Relaxed structures: amorphous SiO2/HfO2 with an oxide layer of 75% Sn and 25% Ta

Each slab has the added oxide between SiO2 below and HfO2 above. Learned potentials melted, quenched and relaxed it. DFT then relaxed only its middle, for up to 12 steps.

A slab (Hf24O113Si24Sn6Ta2), relaxed in r2SCAN:
169
Lattice="10.5 0 0 0 10.5 0 0 0 29" pbc="T T F"
O 6.88 1.986 5.183
O 9.453 3.037 5.172
O 0.9 5.006 5.276
O 8.8 5.603 5.397
O 7.811 8.13 5.418
O 8.746 0.333 5.556
O 3.539 5.602 5.574
O 6.226 5.941 5.676
O 4.389 0.881 5.835
Si 8.409 1.913 5.759
Si 9.922 4.499 5.792
O 1.839 7.519 5.787
O 4.967 3.49 5.881
Si 2.026 5.938 6.04
Si 7.684 6.596 6.019
Si 5.539 1.998 6.106
O 10.185 8.838 6.105
O 2.057 10.131 6.087
Si 4.941 5.082 6.192
Si 8.664 9.329 6.166
Si 1.22 8.806 6.529
Si 3.386 0.126 6.877
O 8.416 2.32 7.33
O 10.035 4.465 7.421
O 1.813 5.718 7.641
O 7.998 6.759 7.634
O 3.985 9.291 7.562
O 5.978 1.661 7.651
O 8.048 9.364 7.686
O 4.933 5.23 7.796
O 3.024 1.074 8.12
O 1.68 3.224 8.218
O 1.264 8.725 8.151
Si 0.859 4.606 8.335
O 5.887 7.891 8.345
Si 7.259 2.281 8.445
Si 7.469 8.053 8.486
Si 4.512 8.521 8.864
Si 2.792 2.39 9.006
O 6.759 3.709 9.013
Si 5.26 4.361 9.113
O 10.286 0.149 9.22
O 4.174 3.166 9.235
Si 0.726 9.338 9.523
O 7.83 1.316 9.593
O 3.512 7.518 9.588
O 5.052 9.748 9.874
O 0.542 4.529 9.972
O 7.809 8.122 10.045
Si 9.226 0.863 10.242
O 5.203 5.294 10.418
O 10.36 8.24 10.352
O 2.037 2.263 10.461
O 1.916 9.783 10.503
O 9.915 2.205 10.839
Si 0.729 3.15 10.869
Si 8.953 8.594 11.076
O 8.904 10.204 11.347
Si 5.222 10.165 11.414
O 6.16 0.915 11.845
O 3.773 0.4 11.855
Si 5.174 4.995 12.014
Si 2.414 10.006 12.012
O 5.381 8.76 12.245
O 4.389 3.594 12.286
O 8.779 7.793 12.435
O 0.924 3.507 12.482
O 6.729 4.806 12.483
O 4.433 6.303 12.711
O 2.813 8.568 12.682
O 1.4 0.385 12.904
Si 4.268 7.89 13.055
Sn 5.02 1.913 13.197
Sn 1.457 2.079 13.91
Sn 0.802 5.329 13.867
Si 8.518 7.327 13.949
O 9.203 5.8 14.074
O 4.955 0.164 14.175
O 6.968 6.912 14.208
Sn 7.404 4.554 14.296
O 3.324 2.337 14.528
O 5.984 3.044 14.595
O 4.352 8.016 14.715
O 8.758 3.255 14.858
O 9.184 8.449 14.906
O 0.818 3.616 15.121
O 0.176 1.158 15.177
O 4.359 5.193 15.63
Sn 5.607 6.743 15.76
Sn 4.878 9.932 15.941
Hf 4.44 3.286 16.061
O 6.985 5.199 16.129
Hf 9.838 9.916 16.061
Ta 9.798 2.636 16.252
O 6.329 8.593 16.34
O 8.403 1.06 16.374
O 5.224 1.3 16.694
O 1.051 9.223 16.815
O 3.653 9.467 17.488
O 3.091 3.453 17.592
O 0.252 3.691 17.648
O 10.16 1.128 17.688
O 8.31 3.218 17.682
O 8.865 9.418 17.694
O 3.055 6.675 17.843
O 5.704 3.396 17.866
O 5.745 6.641 17.875
Hf 6.882 1.609 17.982
O 0.657 6.712 18.009
O 8.298 6.676 17.969
Hf 7.155 4.971 18.224
Ta 1.965 8.278 18.172
Hf 1.852 4.955 18.259
Hf 7.157 8.362 18.331
O 6.27 10.205 18.342
O 3.323 1.32 19.427
Hf 4.267 3.054 19.425
Hf 9.715 3.062 19.392
Hf 9.67 6.697 19.434
Hf 4.47 10.226 19.395
Hf 9.655 10.312 19.436
O 8.37 1.38 19.514
Hf 4.449 6.646 19.469
O 8.63 4.855 19.644
O 0.669 8.659 19.637
O 3.281 4.907 19.708
O 3.245 8.473 19.682
O 5.791 1.636 19.82
O 0.453 1.453 19.923
O 0.633 4.87 19.882
O 5.879 5.056 19.874
O 5.795 8.292 19.892
O 8.574 8.442 19.881
O 4.691 3.2 21.534
O 9.941 3.196 21.526
O 4.691 6.7 21.533
O 9.939 6.699 21.526
O 4.693 10.203 21.533
O 9.942 10.2 21.53
O 1.972 3.202 21.721
O 7.22 3.203 21.727
O 1.971 6.7 21.726
O 7.221 6.704 21.733
O 1.972 10.199 21.724
O 7.222 10.205 21.728
Hf 0.857 1.45 22.007
Hf 6.106 1.453 22.017
Hf 0.859 4.949 22.008
Hf 6.109 4.952 22.018
Hf 0.859 8.45 22.009
Hf 6.109 8.454 22.016
Hf 3.442 3.2 23.116
Hf 8.697 3.2 23.114
Hf 3.445 6.699 23.118
Hf 8.699 6.7 23.117
Hf 3.444 10.2 23.116
Hf 8.696 10.202 23.116
O 4.742 1.45 23.493
O 2.3 1.452 23.533
O 7.551 1.454 23.541
O 9.994 1.451 23.486
O 2.3 4.95 23.538
O 9.995 4.948 23.483
O 4.743 4.951 23.492
O 7.553 4.951 23.544
O 4.743 8.45 23.489
O 9.995 8.445 23.485
O 2.3 8.451 23.539
O 7.553 8.456 23.543

A slab (Hf24O113Si24Sn6Ta2), relaxed in r2SCAN:
169
Lattice="10.5 0 0 0 10.5 0 0 0 30" pbc="T T F"
O 8.882 0.385 5.249
O 0.942 1.291 5.343
O 3.593 0.827 5.476
O 0.524 9.231 5.472
O 6.196 0.616 5.562
O 0.556 6.672 5.704
Si 10.387 0.167 5.829
O 7.774 2.646 6.042
O 2.601 3.229 5.984
Si 7.65 1.052 6.095
Si 2.325 1.642 6.085
O 9.667 4.363 6.2
O 2.803 8.039 6.208
Si 1.197 8.036 6.324
O 5.389 7.23 6.391
Si 4.857 0.524 6.46
O 7.023 5.058 6.465
Si 8.195 3.984 6.821
O 4.294 5.002 6.796
Si 0.125 5.529 6.77
Si 5.708 5.776 7.053
Si 4.173 8.086 7.069
Si 2.924 4.26 7.2
O 4.696 9.592 7.161
O 10.269 0.291 7.439
O 1.544 5.079 7.43
O 7.701 0.554 7.647
O 2.305 1.253 7.688
O 4.858 1.587 7.718
O 9.619 6.216 7.864
O 0.794 8.129 7.922
O 8.791 8.791 8.344
Si 8.999 10.402 8.35
O 8.339 3.732 8.418
Si 3.509 1.893 8.595
O 3.242 3.494 8.605
O 5.988 5.991 8.641
O 3.883 7.493 8.563
Si 9.894 7.629 8.6
Si 5.15 7.063 9.482
O 6.079 8.344 9.818
O 9.115 0.35 9.9
Si 8.125 3.685 10.026
O 3.647 1.432 10.117
O 10.199 7.453 10.207
O 7.5 2.274 10.546
O 9.612 3.839 10.59
O 7.167 4.851 10.631
O 1.497 2.764 10.691
O 1.178 5.399 10.933
O 4.616 6.509 10.946
O 2.287 7.793 10.91
Si 8.112 0.868 11.074
Si 0.897 6.969 11.205
Si 0.558 3.936 11.254
Si 2.837 2.125 11.357
Si 6.187 8.883 11.357
O 6.908 10.312 11.364
Si 3.652 7.601 11.765
O 4.618 8.918 11.893
O 3.653 3.303 12.125
O 7.018 7.758 12.188
Sn 6.953 5.827 12.283
O 2.454 0.972 12.379
O 8.923 1.117 12.462
O 0.627 7.162 12.815
O 0.394 3.742 12.852
O 8.589 5.275 13.203
O 3.221 7.054 13.223
O 1.876 9.293 13.636
O 5.698 5.318 13.746
Si 1.817 7.699 13.835
Hf 3.964 3.663 14.033
Sn 3.139 0.269 14.057
O 5.122 0.428 14.104
Sn 8.87 0.498 14.317
Ta 9.675 4.154 14.278
O 8.191 9.178 14.37
O 5.721 2.971 14.767
O 3.107 2.143 14.959
O 9.857 2.269 14.983
Si 5.806 1.374 15.246
O 3.234 4.97 15.262
O 0.303 5.143 15.259
O 7.369 1.077 15.436
O 1.702 7.451 15.433
O 8.264 4.158 15.614
Sn 6.548 4.979 15.563
O 10.305 0.136 15.888
O 2.741 10.227 15.978
O 9.85 7.944 16.137
Sn 7.951 8.58 16.233
O 6.862 6.837 16.344
Si 10.306 1.71 16.544
Sn 1.114 9.12 16.557
O 5.046 1.209 16.677
O 1.205 2.355 16.942
Hf 0.085 6.217 16.942
O 5.37 4.505 17.053
O 6.235 9.228 17.057
Hf 2.997 1.404 17.243
Hf 3.323 5.15 17.178
O 9.176 1.845 17.655
O 3.938 6.95 17.651
O 1.43 4.999 17.917
O 9.024 5.822 17.994
O 1.175 7.659 17.996
O 8.645 9.117 18.12
O 1.441 10.495 18.058
Hf 5.729 7.398 18.201
O 3.534 3.437 18.371
Hf 5.761 0.137 18.526
O 6.569 2.1 18.731
O 3.901 0.651 18.843
Hf 5.59 3.829 19.041
O 6.136 5.74 19.254
O 5.501 8.862 19.459
Hf 8.572 2.041 19.577
O 10.019 3.537 19.729
Hf 1.542 3.988 19.79
Hf 8.905 5.407 19.913
Hf 1.734 7.275 19.927
Ta 8.881 9.2 19.949
Hf 1.434 0.096 20.038
O 9.905 0.512 20.029
O 2.981 5.592 20.02
O 7.385 0.16 20.086
O 2.041 2.052 20.191
O 7.476 3.829 20.197
O 2.78 8.998 20.169
O 8.039 7.415 20.266
O 0.21 8.718 20.319
O 0.347 5.815 20.358
O 4.904 3.708 21.072
O 4.879 0.354 21.389
O 4.899 7.275 21.462
O 8.319 2.016 21.814
Hf 3.763 2.005 21.884
O 2.454 3.852 21.916
O 8.276 5.514 21.902
Hf 3.895 5.572 21.928
Hf 3.958 9.046 21.892
O 8.304 9.185 21.901
O 2.443 0.295 21.966
O 2.447 7.23 21.968
Hf 6.834 0.3 22.218
Hf 6.834 3.799 22.215
Hf 6.834 7.302 22.215
O 5.944 2.05 22.84
O 5.946 5.55 22.833
O 5.944 9.05 22.842
O 10.418 0.294 22.883
O 10.419 3.79 22.872
O 10.419 7.295 22.874
Hf 9.356 2.048 23.588
Hf 9.358 5.548 23.575
Hf 9.356 9.048 23.584
Hf 1.671 0.294 23.814
O 2.997 2.046 23.761
Hf 1.67 3.795 23.808
O 2.999 5.55 23.76
Hf 1.671 7.296 23.81
O 3.001 9.048 23.771
O 8.14 0.294 23.941
O 8.142 3.798 23.934
O 8.14 7.292 23.93
O 0.631 5.543 24.648
O 0.631 2.048 24.657
O 0.63 9.042 24.655

A slab (Hf24O113Si24Sn6Ta2), relaxed in r2SCAN:
169
Lattice="10.5 0 0 0 10.5 0 0 0 29" pbc="T T F"
O 8.595 2.858 5.002
O 0.786 3.398 5.178
O 10.207 0.818 5.266
O 5.875 2.416 5.323
O 2.65 5.409 5.341
O 3.262 2.797 5.477
O 1.741 9.798 5.542
Si 10.053 2.413 5.604
O 3.583 8.041 5.55
O 4.184 0.282 5.762
Si 7.246 3.088 5.903
Si 2.167 3.931 5.882
Si 4.482 1.883 6.008
O 9.866 8.601 5.96
O 5.073 6.066 6.114
Si 3.209 9.513 6.138
Si 0.245 10.005 6.077
O 7.181 4.684 6.186
Si 3.532 6.531 6.154
O 7.477 7.368 6.152
Si 6.567 6.095 6.689
Si 8.673 8.107 6.984
O 10.048 2.59 7.214
O 7.49 2.323 7.312
O 2.063 4.099 7.516
O 4.572 2.184 7.597
O 2.935 6.519 7.675
O 3.147 9.309 7.74
O 0.291 10.341 7.667
O 8.343 9.506 7.779
Si 8.811 2.454 8.234
O 6.499 6.269 8.31
O 8.938 7.068 8.254
O 2.24 1.057 8.648
Si 2.335 5.307 8.587
Si 9.527 10.202 8.676
Si 3.267 10.337 8.948
O 8.964 1.126 9.139
O 4.793 0.351 9.237
Si 4.864 1.997 9.213
O 8.932 3.707 9.205
Si 7.691 6.746 9.296
O 1.037 5.77 9.409
O 3.539 4.994 9.621
O 9.992 9.319 9.935
O 6.07 2.678 10.004
O 7.131 7.999 10.138
O 3.735 2.547 10.379
O 8.056 5.692 10.447
Sn 1.952 1.684 10.489
O 2.808 10.009 10.524
Si 8.782 4.265 10.714
O 3.943 7.308 10.894
Si 0.774 5.824 11.019
Si 3.703 5.713 11.069
O 0.189 1.61 11.251
O 10.241 4.631 11.349
O 0.154 7.259 11.43
Si 10.018 8.743 11.446
O 7.959 3.322 11.691
Si 7.031 8.347 11.735
O 2.204 5.551 11.75
Sn 4.044 9.031 11.771
O 5.912 9.538 11.807
O 4.954 5.096 11.887
Sn 6.019 3.34 12.007
O 8.55 8.802 12.116
O 0.474 9.697 12.343
Si 0.225 0.76 12.701
O 6.609 7.171 12.731
O 4.562 2.626 13.14
O 9.323 0.926 13.424
O 3.038 9.357 13.355
O 1.469 1.378 13.507
O 6.622 1.099 13.741
O 6.766 4.458 13.682
O 1.163 3.956 13.886
Sn 5.539 6.093 14.013
O 1.845 7.173 14.279
O 4.489 7.646 14.647
Si 3 8.264 14.586
Si 1.52 2.56 14.653
Si 4.364 3.198 14.663
O 4.178 4.823 14.688
Ta 8.01 0.74 14.772
Sn 0.986 5.576 14.935
O 9.583 6.191 15.074
O 3.025 2.517 15.247
O 7.828 9.399 15.225
Sn 7.271 4.025 15.581
O 8.336 2.416 15.692
O 0.509 2.289 15.828
O 5.571 2.841 15.763
O 6.702 6.017 15.801
O 2.617 9.161 15.908
Hf 8.622 7.736 16.014
O 10.281 8.963 16.171
O 1.511 4.984 16.709
Ta 1.264 9.357 17.203
O 6.941 0.588 17.649
O 1.776 0.684 17.565
O 7.096 4.124 17.597
O 7.134 7.923 17.559
O 9.479 7.131 17.738
O 4.473 0.63 17.847
O 9.672 0.656 17.774
Hf 0.332 2.232 17.805
O 1.655 7.532 17.77
O 4.583 7.64 17.85
O 9.843 4.098 17.914
O 4.596 4.235 17.867
Hf 5.75 2.316 18.009
Hf 5.812 5.939 17.986
Hf 0.473 5.842 18.188
Hf 5.761 9.441 18.174
O 1.976 2.635 19.065
Hf 3.045 0.712 19.235
O 2.038 9.409 19.173
Hf 8.404 0.588 19.282
Hf 8.396 4.091 19.327
Hf 3.137 7.617 19.298
O 7.18 2.391 19.434
Hf 3.283 4.152 19.37
O 7.201 5.918 19.384
Hf 8.384 7.728 19.379
O 2.021 5.747 19.49
O 7.106 9.4 19.625
O 4.481 2.38 19.745
O 9.699 2.337 19.771
O 4.537 5.933 19.772
O 9.636 9.307 19.78
O 4.446 9.375 19.781
O 9.713 5.843 19.871
O 3.314 0.618 21.444
O 8.565 0.623 21.438
O 3.31 4.121 21.442
O 8.559 4.123 21.439
O 3.313 7.621 21.445
O 8.562 7.615 21.442
O 0.59 0.616 21.64
O 5.842 0.618 21.631
O 0.588 4.118 21.645
O 5.838 4.118 21.632
O 0.59 7.611 21.643
O 5.839 7.618 21.633
Hf 4.724 2.367 21.923
Hf 9.975 2.367 21.926
Hf 4.723 5.867 21.922
Hf 9.973 5.864 21.932
Hf 4.723 9.368 21.926
Hf 9.977 9.365 21.925
Hf 2.061 0.615 23.029
Hf 7.311 0.618 23.021
Hf 2.062 4.115 23.03
Hf 7.308 4.117 23.023
Hf 2.061 7.614 23.032
Hf 7.308 7.616 23.024
O 3.354 2.366 23.396
O 6.161 2.367 23.449
O 8.602 2.369 23.394
O 3.357 5.867 23.398
O 6.161 5.868 23.447
O 8.603 5.866 23.403
O 3.355 9.37 23.401
O 6.162 9.368 23.45
O 8.603 9.37 23.392
O 0.912 2.366 23.456
O 0.914 5.865 23.462
O 0.912 9.364 23.455

A slab (Hf24O113Si24Sn6Ta2), relaxed in r2SCAN:
169
Lattice="10.5 0 0 0 10.5 0 0 0 29" pbc="T T F"
O 2.804 2.815 5.09
O 8.186 3.61 5.072
O 5.684 2.677 5.238
O 4.209 0.537 5.301
O 9.304 6.249 5.328
O 0.268 4.088 5.411
O 7.726 0.898 5.455
O 0.856 7.983 5.513
Si 4.201 2.12 5.663
Si 7.235 2.443 5.746
Si 9.264 4.665 5.745
O 6.186 9.282 5.734
O 3.549 8.567 5.821
O 8.827 8.846 5.754
Si 1.425 3.113 5.982
Si 9.853 7.605 6.064
Si 4.667 9.713 6.122
Si 7.643 9.903 6.147
O 0.707 1.694 6.376
Si 2.077 8.446 6.496
O 1.689 9.894 7.101
O 4.124 2.274 7.269
O 8.797 4.752 7.299
O 7.365 2.613 7.368
O 1.978 3.761 7.367
Si 0.971 0.713 7.659
O 2.145 7.383 7.729
O 10.065 7.369 7.69
O 4.688 10.034 7.71
O 7.71 10.076 7.758
Si 2.926 2.761 8.236
Si 7.881 3.848 8.286
O 10.11 0.345 8.421
Si 6.192 9.997 8.603
O 1.993 1.491 8.666
Si 0.854 7.152 8.694
O 6.879 4.84 9.023
O 8.686 2.966 9.46
O 6.144 0.741 9.622
O 6.292 8.657 9.562
O 3.162 3.478 9.658
O 1.044 5.961 9.706
O 0.486 8.606 9.667
Si 10.024 9.969 9.82
O 0.6 3.236 10.155
O 8.548 9.539 10.309
O 5.513 3.118 10.367
Si 6.211 4.572 10.484
Si 9.778 2.401 10.553
O 5.237 5.848 10.64
O 10.204 0.819 10.771
Si 2.046 3.296 10.825
Si 7.336 8.618 10.829
Si 5.808 1.634 10.922
Si 1.346 6.081 11.306
O 8.066 7.226 11.261
O 4.563 0.986 11.696
O 7.258 4.432 11.714
O 2.068 4.668 11.726
O 2.543 7.113 11.656
O 2.246 2.079 11.83
O 7.027 1.778 11.976
O 9.356 2.902 12.045
O 10.455 6.285 12.035
Sn 4.142 6.117 12.198
O 6.522 9.082 12.188
Si 7.821 3.113 12.499
Si 9.146 7.116 12.485
Si 3.229 1.049 12.603
O 2.6 10.09 12.81
O 4.586 4.404 12.99
O 9.581 8.617 12.953
O 4.875 7.399 13.487
Si 5.856 8.692 13.628
O 8.476 6.284 13.685
O 3.464 1.735 14.093
O 7.701 3.26 14.091
O 4.868 9.772 14.345
O 1.573 7.7 14.366
Sn 3.617 3.623 14.467
Sn 2.992 9.182 14.573
Sn 10.485 9.161 14.595
O 7.005 8.558 14.807
O 2.237 4.904 14.897
O 1.451 10.203 15.349
O 9.082 10.41 15.324
O 6.549 1.177 15.543
Sn 8.644 6.163 15.598
Hf 6.919 3.191 15.889
O 4.931 3.865 15.896
Hf 1.714 6.401 15.97
O 10.004 7.664 15.96
Ta 7.37 10.091 16.01
O 7.101 5.158 16.066
O 10.156 4.954 16.155
O 3.308 7.907 16.237
O 2.991 5.752 17.546
O 7.953 8.721 17.464
O 5.676 9.909 17.47
O 8.535 3.141 17.554
O 7.983 0.617 17.662
O 3.383 2.754 17.802
O 5.934 2.754 17.81
O 0.532 2.917 17.802
O 8.613 6.201 17.949
O 0.623 6.387 17.874
O 5.52 6.452 17.867
Hf 4.514 8.243 17.912
O 0.108 9.875 17.901
Hf 4.677 4.546 17.955
Hf 9.875 1.234 18.055
Ta 9.982 4.583 18.112
Hf 9.811 8.02 18.124
O 3.242 10.002 18.067
Hf 4.631 1.119 18.244
Hf 7.288 9.843 19.23
Hf 7.329 2.827 19.317
Hf 2.076 2.856 19.318
Hf 2.098 6.293 19.345
Hf 7.06 6.49 19.283
O 6.226 4.615 19.428
Sn 1.79 9.844 19.397
O 0.932 1.135 19.512
O 0.883 4.602 19.534
O 6.056 8.272 19.494
O 6.136 1.026 19.617
O 3.454 7.88 19.618
O 0.887 8.089 19.593
O 8.817 4.412 19.728
O 3.485 4.595 19.748
O 8.813 1.247 19.792
O 8.644 8.16 19.802
O 3.48 1.278 19.862
O 2.32 2.856 21.425
O 7.57 2.864 21.428
O 2.325 6.362 21.424
O 7.573 6.361 21.43
O 2.323 9.867 21.428
O 7.574 9.861 21.429
O 4.848 2.859 21.622
O 10.098 2.862 21.624
O 4.851 6.362 21.625
O 10.101 6.36 21.618
O 4.853 9.862 21.619
O 10.1 9.861 21.626
Hf 3.734 1.11 21.912
Hf 8.986 1.111 21.912
Hf 3.737 4.61 21.908
Hf 8.984 4.611 21.913
Hf 3.738 8.112 21.91
Hf 8.986 8.11 21.913
Hf 1.072 2.86 23.012
Hf 6.319 2.86 23.012
Hf 1.072 6.359 23.007
Hf 6.323 6.36 23.015
Hf 1.072 9.861 23.014
Hf 6.322 9.861 23.012
O 2.365 1.112 23.388
O 5.172 1.11 23.438
O 7.613 1.113 23.383
O 10.424 1.111 23.44
O 2.367 4.61 23.378
O 5.174 4.611 23.437
O 7.616 4.612 23.387
O 10.425 4.613 23.438
O 2.366 8.113 23.38
O 5.175 8.114 23.44
O 7.617 8.111 23.386
O 10.426 8.108 23.438

A slab (Hf24O113Si24Sn6Ta2), relaxed in r2SCAN:
169
Lattice="10.5 0 0 0 10.5 0 0 0 29" pbc="T T F"
O 7.322 1.73 5.013
O 6.641 9.567 5.093
O 9.236 10.458 5.122
O 0.609 8.67 5.238
O 7.77 4.581 5.331
O 7.495 7.1 5.279
O 1.306 0.767 5.482
O 10.034 6.24 5.545
Si 7.697 0.242 5.566
O 2.22 6.694 5.739
O 4.83 7.526 5.681
Si 6.352 8.117 5.825
Si 0.179 10.134 5.777
Si 7.357 3.101 5.92
Si 8.454 5.959 5.921
O 3.028 2.708 5.952
O 4.219 4.967 6.041
Si 0.727 7.261 6.039
Si 3.73 6.478 6.306
O 5.844 3.1 6.537
Si 1.938 1.7 6.654
Si 4.263 3.494 6.708
O 8.655 2.882 6.849
O 7.672 0.173 7.2
O 6.643 8.289 7.408
O 0.143 10.117 7.407
O 0.671 2.4 7.455
O 8.443 6.073 7.555
O 0.541 7.594 7.64
O 2.887 0.908 7.74
O 3.634 6.554 7.903
Si 9.725 2.888 8.036
Si 7.491 9.409 8.209
O 3.903 3.24 8.301
Si 0.024 8.908 8.488
O 10.012 4.357 8.671
O 8.912 8.848 8.692
Si 9.016 5.568 8.943
Si 3.364 1.777 9.007
O 9.062 2.007 9.246
Si 3.831 7.082 9.455
O 6.633 9.856 9.481
O 4.281 8.682 9.583
O 0.827 9.576 9.746
O 4.569 0.944 9.757
O 7.789 5.02 9.84
O 9.811 6.656 9.821
O 2.074 1.617 9.997
Si 5.149 9.94 10.091
O 4.946 6.162 10.21
O 2.413 6.977 10.237
Si 1.206 0.389 10.716
Si 8.982 1.848 10.864
O 10.291 1.006 11.248
O 8.285 8.241 11.166
Si 9.423 7.134 11.333
O 7.645 1.026 11.438
Si 7.968 4.663 11.414
O 8.79 3.284 11.585
Si 5.131 5.554 11.733
O 5.501 10.039 11.728
Si 1.804 6.998 11.755
O 3.938 4.475 11.944
O 6.438 4.536 11.927
O 0.327 7.698 11.882
O 2.078 10.362 11.948
O 8.815 5.846 12.126
O 1.548 5.473 12.213
Sn 7.613 9.621 12.306
Sn 5.627 1.515 12.528
O 1.898 2.849 12.627
O 5.265 6.769 12.737
Si 2.537 4.336 12.779
O 2.769 7.801 12.753
O 9.01 10.073 13.6
Sn 1.992 9.402 13.681
O 7.003 8.489 13.848
O 4.2 1.609 13.952
O 6.484 0.702 14.126
O 2.844 4.356 14.387
Sn 5.153 7.941 14.35
Sn 2.326 2.372 14.527
O 3.812 9.463 14.61
O 1.369 0.548 14.7
O 0.79 8.203 14.697
Hf 7.97 9.976 15.254
O 4.745 6.459 15.541
Ta 4.991 0.635 15.709
O 0.691 2.862 15.738
O 0.357 5.731 15.93
O 5.947 9.448 15.873
O 8.913 1.191 15.978
O 3.377 1.769 16.212
O 9.269 8.927 16.359
O 6.191 1.759 16.536
Ta 0.512 7.664 16.47
Hf 0.391 0.733 16.554
Si 0.78 4.299 16.556
O 2.312 4.316 17.088
Hf 3.822 5.755 17.071
O 1.333 9.446 17.074
O 2.283 7.183 17.21
Hf 7.912 1.806 17.727
O 4.345 0.041 17.786
O 10.235 4.081 17.826
O 7.178 10.392 17.944
O 7.575 3.844 18.035
O 4.729 4.046 17.97
O 9.902 7.195 18.026
O 9.62 0.372 18.195
O 1.459 1.437 18.164
O 4.528 7.244 18.224
O 7.379 7.191 18.166
Hf 3.296 2.492 18.256
Hf 3.178 8.896 18.296
Hf 8.596 5.566 18.517
Hf 8.544 8.903 18.519
Hf 5.824 0.121 19.539
O 6.952 1.899 19.553
O 2.336 3.578 19.568
Hf 5.99 3.842 19.61
Hf 0.496 0.202 19.729
Sn 0.454 3.737 19.748
Hf 5.924 7.205 19.706
O 2.029 9.488 19.685
O 4.467 1.961 19.882
O 7.171 5.483 19.957
O 4.54 9.006 20.04
O 7.052 8.98 19.958
O 9.79 5.302 20.116
O 9.738 9.176 20.115
O 10.002 2.054 20.164
O 4.712 5.482 20.202
O 0.51 0.262 21.804
O 5.759 0.262 21.793
O 0.509 3.76 21.8
O 5.757 3.764 21.793
O 0.511 7.265 21.799
O 5.759 7.261 21.791
O 3.232 0.265 21.986
O 8.484 0.262 21.993
O 3.228 3.762 21.985
O 8.483 3.764 21.993
O 3.233 7.263 21.993
O 8.481 7.266 21.988
Hf 4.348 2.014 22.273
Hf 9.6 2.013 22.285
Hf 4.345 5.512 22.275
Hf 9.596 5.516 22.279
Hf 4.348 9.014 22.273
Hf 9.6 9.013 22.284
Hf 1.766 0.262 23.384
Hf 7.012 0.261 23.379
Hf 1.762 3.761 23.383
Hf 7.009 3.762 23.38
Hf 1.762 7.262 23.384
Hf 7.009 7.262 23.378
O 5.716 2.015 23.746
O 5.716 9.014 23.747
O 0.467 2.014 23.761
O 2.911 2.013 23.802
O 8.157 2.013 23.806
O 0.464 5.517 23.751
O 2.906 5.509 23.803
O 5.712 5.513 23.75
O 8.154 5.515 23.802
O 0.47 9.012 23.759
O 2.912 9.016 23.802
O 8.158 9.011 23.806
